Relaxed structures from a DFT study of a vacancy of N next to interstitial H in Si3N4 (P63/m)

They can include metastable forms, forms that only their symmetry keeps from distorting, and reference structures, such as a clean host or a free molecule. Many lattices were held, and may come from another functional. Learned potentials proposed many of the starting structures, and made any amorphous part.

A supercell with the defect (1 H, 47 N and 36 Si atoms, charge -2), relaxed in r2SCAN:
84
Lattice="3.8027 -6.5865 -5.8122 3.8027 6.5865 -5.8122 7.6055 0 5.8122" pbc="T T T"
N 10.019 -0.204 -9.45
N 6.576 2.172 -9.435
Si 5.555 -1.634 -8.042
Si 9.985 -1.184 -7.995
N 8.972 1.955 -7.986
Si 7.392 2.671 -7.982
Si 7.347 -2.18 -6.534
H 7.358 -0.642 -6.538
N 10.031 -0.215 -6.542
Si 5.211 1.083 -6.535
Si 9.814 1.498 -6.538
N 6.582 2.172 -6.532
Si 12.99 -1.522 -5.151
N 5.148 -4.656 -5.077
Si 3.59 -3.92 -5.078
N 3.857 -2.222 -5.057
N 8.603 -2.159 -5.054
N 11.404 -2.199 -5.113
Si 9.988 -1.184 -5.09
N 5.223 0.152 -5.073
N 12.817 0.21 -5.105
N 8.983 1.957 -5.08
Si 7.396 2.67 -5.082
N 4.847 4.383 -5.11
N 7.618 4.393 -5.078
Si 6.224 5.431 -5.087
Si 5.55 -1.624 -5.026
N 13.855 -1.994 -3.788
N 3.801 2.179 -3.665
Si 6.014 -5.07 -3.632
N 7.591 -4.373 -3.603
N 10.385 -4.413 -3.639
Si 7.826 -2.648 -3.624
N 2.405 -0.219 -3.632
N 10.045 -0.212 -3.625
Si 5.175 1.129 -3.638
Si 12.791 1.121 -3.62
Si 9.823 1.5 -3.628
N 6.59 2.155 -3.634
N 11.413 2.191 -3.631
Si 4.027 3.904 -3.631
N 6.251 -1.946 -3.461
Si 11.2 -3.918 -2.187
N 8.673 -2.185 -2.155
N 11.471 -2.222 -2.192
Si 2.423 -1.154 -2.17
Si 10.095 -1.179 -2.181
N 12.839 0.149 -2.188
N 8.977 1.954 -2.176
Si 7.381 2.673 -2.176
N 4.807 4.412 -2.208
N 7.609 4.389 -2.198
Si 9.193 5.075 -2.202
N 3.803 -2.194 -2.141
Si 5.383 -1.469 -2.101
N 5.152 0.251 -2.14
N 10.042 4.606 -0.779
Si 8.976 -5.42 -0.733
N 7.595 -4.376 -0.722
N 10.384 -4.408 -0.728
Si 7.831 -2.656 -0.721
N 6.251 -1.929 -0.675
N 2.384 -0.202 -0.725
N 10.04 -0.228 -0.721
Si 5.07 1.296 -0.724
Si 2.217 1.542 -0.726
Si 9.827 1.495 -0.728
N 6.576 2.176 -0.731
N 11.426 2.161 -0.739
N 3.707 2.329 -0.72
Si 11.63 3.884 -0.734
N 8.659 -2.183 0.733
Si 5.391 -1.469 0.739
Si 10.092 -1.177 0.734
N 5.162 0.254 0.714
N 8.969 1.943 0.716
Si 7.382 2.676 0.714
Si 7.829 -2.677 2.173
N 6.249 -1.941 2.169
Si 5.161 1.179 2.174
Si 9.819 1.51 2.174
N 8.633 -2.186 3.626
N 5.211 0.217 3.625
N 8.954 1.923 3.62

A supercell with the defect (1 H, 47 N and 36 Si atoms, charge -2), relaxed in HSE06:
84
Lattice="3.8027 -6.5865 -5.8122 3.8027 6.5865 -5.8122 7.6055 0 5.8122" pbc="T T T"
N 10.016 -0.203 -9.451
N 6.576 2.171 -9.436
Si 5.556 -1.639 -8.041
Si 9.984 -1.183 -7.997
N 5.234 0.147 -8
N 8.972 1.958 -7.986
Si 7.391 2.672 -7.983
Si 7.358 -2.193 -6.533
H 7.355 -0.655 -6.534
N 10.028 -0.214 -6.543
Si 5.211 1.08 -6.535
Si 9.814 1.501 -6.538
N 6.581 2.172 -6.533
Si 12.99 -1.523 -5.152
N 5.15 -4.651 -5.077
Si 3.589 -3.919 -5.079
N 3.858 -2.222 -5.056
N 8.604 -2.162 -5.054
N 11.403 -2.198 -5.115
Si 9.988 -1.183 -5.091
N 5.225 0.149 -5.072
N 12.817 0.209 -5.104
N 8.983 1.959 -5.079
Si 7.394 2.671 -5.083
N 4.846 4.385 -5.109
N 7.617 4.395 -5.079
Si 6.225 5.433 -5.088
Si 5.553 -1.629 -5.025
N 13.855 -1.995 -3.787
N 3.802 2.179 -3.667
Si 6.014 -5.068 -3.631
N 7.591 -4.374 -3.601
N 10.384 -4.414 -3.64
Si 7.827 -2.648 -3.623
N 2.405 -0.217 -3.633
N 10.042 -0.212 -3.627
Si 5.175 1.128 -3.638
Si 12.79 1.12 -3.619
Si 9.823 1.502 -3.627
N 6.589 2.155 -3.636
N 11.413 2.191 -3.63
Si 4.027 3.904 -3.63
N 6.254 -1.943 -3.459
Si 11.199 -3.917 -2.188
N 8.673 -2.186 -2.154
N 11.471 -2.222 -2.194
Si 2.424 -1.151 -2.171
Si 10.096 -1.179 -2.182
N 8.977 1.956 -2.176
Si 7.38 2.674 -2.178
N 4.806 4.412 -2.206
N 7.608 4.39 -2.2
Si 9.192 5.073 -2.202
N 3.802 -2.193 -2.14
Si 5.383 -1.47 -2.099
N 5.152 0.251 -2.139
N 10.042 4.604 -0.779
Si 8.975 -5.42 -0.732
N 7.595 -4.376 -0.72
N 10.384 -4.408 -0.729
Si 7.832 -2.657 -0.72
N 6.251 -1.929 -0.674
N 2.386 -0.199 -0.726
N 10.038 -0.227 -0.723
Si 5.07 1.296 -0.723
Si 2.217 1.547 -0.726
Si 9.828 1.497 -0.728
N 6.575 2.176 -0.732
N 11.428 2.159 -0.739
N 3.708 2.334 -0.722
Si 11.631 3.882 -0.733
N 8.66 -2.183 0.734
Si 5.391 -1.47 0.74
Si 10.093 -1.176 0.733
N 5.162 0.254 0.715
N 8.969 1.945 0.715
Si 7.381 2.676 0.713
Si 7.83 -2.677 2.174
N 6.248 -1.942 2.169
Si 5.16 1.178 2.175
Si 9.819 1.513 2.174
N 8.633 -2.185 3.628
N 5.211 0.216 3.626
N 8.955 1.927 3.62

A supercell with the defect (1 H, 47 N and 36 Si atoms, charge -2), relaxed in PBEsol:
84
Lattice="3.8027 -6.5865 -5.8122 3.8027 6.5865 -5.8122 7.6055 0 5.8122" pbc="T T T"
N 10.02 -0.192 -9.446
N 6.56 2.17 -9.434
Si 5.571 -1.659 -8.025
Si 9.993 -1.174 -7.993
Si 7.375 2.676 -7.983
Si 7.375 -2.219 -6.533
H 7.34 -0.654 -6.536
N 10.033 -0.202 -6.542
Si 5.204 1.067 -6.536
Si 9.807 1.514 -6.538
N 6.567 2.171 -6.532
Si 12.997 -1.535 -5.15
N 5.137 -4.645 -5.076
Si 3.57 -3.915 -5.078
N 3.862 -2.221 -5.055
N 8.618 -2.17 -5.066
N 11.404 -2.197 -5.113
Si 9.996 -1.173 -5.09
N 5.219 0.131 -5.075
N 12.813 0.197 -5.104
N 8.974 1.97 -5.08
Si 7.38 2.674 -5.083
N 4.862 4.386 -5.107
N 7.62 4.396 -5.078
Si 6.236 5.445 -5.085
Si 5.565 -1.649 -5.042
N 13.866 -2.004 -3.783
N 3.804 2.179 -3.669
Si 6.006 -5.055 -3.63
N 7.589 -4.372 -3.603
N 10.372 -4.417 -3.639
Si 7.84 -2.648 -3.627
N 2.408 -0.203 -3.633
N 10.047 -0.2 -3.628
Si 5.166 1.113 -3.643
Si 12.78 1.105 -3.616
Si 9.817 1.516 -3.627
N 6.578 2.149 -3.635
N 11.414 2.191 -3.629
Si 4.043 3.901 -3.628
N 6.263 -1.947 -3.463
N 5.158 -4.619 -2.173
Si 11.182 -3.913 -2.186
N 8.69 -2.185 -2.159
N 11.475 -2.22 -2.193
Si 10.108 -1.167 -2.182
Si 2.435 -1.137 -2.17
N 12.837 0.128 -2.186
N 8.969 1.966 -2.177
Si 7.365 2.675 -2.177
N 4.821 4.402 -2.195
N 7.609 4.39 -2.199
Si 9.2 5.061 -2.203
N 3.804 -2.192 -2.139
Si 5.389 -1.477 -2.1
N 5.139 0.244 -2.137
N 10.053 4.594 -0.778
Si 8.964 -5.432 -0.732
N 7.593 -4.374 -0.722
N 10.369 -4.41 -0.728
Si 7.848 -2.657 -0.723
N 6.264 -1.933 -0.675
N 2.394 -0.181 -0.723
N 10.043 -0.214 -0.723
Si 5.057 1.293 -0.724
Si 9.823 1.511 -0.728
Si 2.209 1.562 -0.725
N 6.564 2.17 -0.731
N 11.43 2.158 -0.74
N 3.706 2.357 -0.72
Si 11.648 3.88 -0.733
N 8.678 -2.182 0.731
Si 5.398 -1.478 0.738
Si 10.106 -1.164 0.733
N 5.149 0.246 0.71
N 8.96 1.955 0.715
Si 7.366 2.679 0.714
Si 7.847 -2.678 2.172
N 6.261 -1.946 2.167
Si 5.15 1.167 2.175
Si 9.813 1.528 2.173
N 8.648 -2.181 3.628
N 5.206 0.204 3.625
N 8.945 1.935 3.62

A supercell with the defect (1 H, 47 N and 36 Si atoms, charge -2), relaxed in RPBE:
84
Lattice="3.8027 -6.5865 -5.8122 3.8027 6.5865 -5.8122 7.6055 0 5.8122" pbc="T T T"
N 10.017 -0.194 -9.446
N 6.564 2.167 -9.434
Si 5.571 -1.655 -8.024
Si 9.99 -1.176 -7.993
N 5.234 0.131 -7.997
N 8.961 1.962 -7.985
Si 7.378 2.674 -7.982
Si 7.363 -2.198 -6.534
H 7.346 -0.649 -6.537
N 10.034 -0.204 -6.542
Si 5.205 1.069 -6.536
Si 9.808 1.511 -6.538
N 6.57 2.169 -6.532
N 5.136 -4.652 -5.076
Si 3.574 -3.918 -5.078
N 3.863 -2.222 -5.058
N 8.614 -2.166 -5.067
N 11.403 -2.199 -5.112
Si 12.996 -1.533 -5.149
Si 9.993 -1.175 -5.09
N 5.221 0.133 -5.076
N 12.818 0.199 -5.103
N 8.974 1.965 -5.08
Si 7.383 2.672 -5.083
N 4.858 4.388 -5.106
N 7.621 4.395 -5.078
Si 6.233 5.444 -5.085
Si 5.566 -1.644 -5.043
N 13.865 -2 -3.782
N 3.803 2.179 -3.669
Si 6.006 -5.058 -3.631
N 7.588 -4.371 -3.602
N 10.375 -4.419 -3.639
Si 7.838 -2.646 -3.629
N 2.405 -0.207 -3.633
N 10.045 -0.202 -3.628
Si 5.167 1.114 -3.643
Si 12.783 1.107 -3.616
Si 9.817 1.512 -3.627
N 6.581 2.146 -3.636
N 11.413 2.191 -3.629
Si 4.04 3.903 -3.626
N 6.263 -1.942 -3.465
Si 11.185 -3.915 -2.186
N 8.687 -2.183 -2.16
N 11.477 -2.221 -2.189
Si 10.106 -1.169 -2.182
Si 2.433 -1.139 -2.17
N 8.967 1.96 -2.177
Si 7.367 2.672 -2.177
N 4.817 4.404 -2.194
N 7.609 4.389 -2.199
Si 9.2 5.063 -2.203
N 3.804 -2.192 -2.14
Si 5.389 -1.474 -2.101
N 5.141 0.246 -2.138
N 10.053 4.599 -0.777
Si 8.967 -5.431 -0.731
N 7.594 -4.374 -0.721
N 10.373 -4.413 -0.728
Si 7.846 -2.655 -0.723
N 6.265 -1.926 -0.676
N 2.389 -0.185 -0.723
N 10.039 -0.217 -0.723
Si 5.056 1.295 -0.724
Si 9.822 1.507 -0.728
Si 2.21 1.559 -0.725
N 6.566 2.166 -0.731
N 11.429 2.159 -0.74
N 3.704 2.356 -0.72
Si 11.645 3.882 -0.733
N 8.675 -2.18 0.731
Si 5.399 -1.474 0.738
Si 10.104 -1.166 0.733
N 5.153 0.248 0.71
N 8.958 1.948 0.715
Si 7.368 2.676 0.713
Si 7.845 -2.676 2.172
N 6.262 -1.941 2.167
Si 5.152 1.169 2.175
Si 9.813 1.524 2.173
N 8.644 -2.179 3.628
N 5.21 0.206 3.625
N 8.944 1.927 3.62
